Crystal record: LaRu2RhB2 (Cmmm)

LaRu2RhB2 was derived from YRu2RhB2 (Cmmm; itself a constructed crystal) by replacing Y by La.

Method
r2SCAN: meta-GGA DFT (our DFT code), gave the structure
PBEsol: plane-wave DFT (our DFT code), relaxed for itself

Computing times, on virtual CPUs of a shared AMD EPYC server
Method | k-points | One run
r2SCAN (our DFT code) | 8×8×12 | 74 s on 1 CPU
PBEsol (our DFT code) | 8×8×12 | 41 s on 1 CPU
MVS (VASP) | 8×8×12 | not given
revTPSS (VASP) | 8×8×12 | not given
M06-SX (VASP) | 6×6×10 | not given
HSE06 (our DFT code) | 7×7×10 | 58 s on 4 CPUs
One run is the wall time to compute the 6-atom cell from scratch, at fixed geometry with those k-points, plus any analysis of its bands, orbitals and charges, which differs between methods. M06-SX (VASP) takes its exact exchange from every second k-point along each axis.

The plasma energy is the unscreened one, from the bands' slopes on the Fermi surface, which was sampled on a fine grid of its own, and not on the k-mesh. It is not the plasmon's energy, which is shifted by transitions between bands. Among metals that have been measured, Drude fits to optical data mostly come within 10% of such values for simple and noble metals. They are up to about 40% lower for transition metals and their compounds, and lower still for strongly correlated ones. The mean over directions is a root mean square. The resistivity is only the part that phonons cause in a perfect, ordered crystal, by the Boltzmann equation with harmonic phonons and no thermal expansion. In tests, half of 74 compounds measured 1.1 to 2 times r2SCAN's value, or 1.2 to 2.1 times PBEsol's, in part from their defects. A quarter measured more, carbides often several times as much, and a few about a third less than was computed. The mean over directions is the inverse of the mean conductivity, and is near a polycrystal's value.

Properties
Method | Formation energy (eV/atom) | Volume per atom (Å³) | Resistivity from phonons at 300 K (mean over directions), in μΩ cm | Drude plasma energy (mean over directions), in eV
r2SCAN | −0.574 | 13.55 | 28.0 | 4.37
PBEsol | −0.537 | 13.27 | 28.8 | 4.22

It has no band gap in r2SCAN. It has none in M06-SX or HSE06 either.

Stability
At 0 K, r2SCAN finds no imaginary vibration in a supercell of 96 atoms.

Structure
data_LaRu2RhB2
_symmetry_space_group_name_H-M 'Cmmm'
_symmetry_Int_Tables_number 65
_cell_length_a 5.637
_cell_length_b 9.582
_cell_length_c 3.01
_cell_angle_alpha 90
_cell_angle_beta 90
_cell_angle_gamma 90
loop_
_atom_site_label
_atom_site_fract_x
_atom_site_fract_y
_atom_site_fract_z
B1 0 0.3268 0
La1 0 0 0
Ru1 0.25 0.25 0.5
Rh1 0 0.5 0.5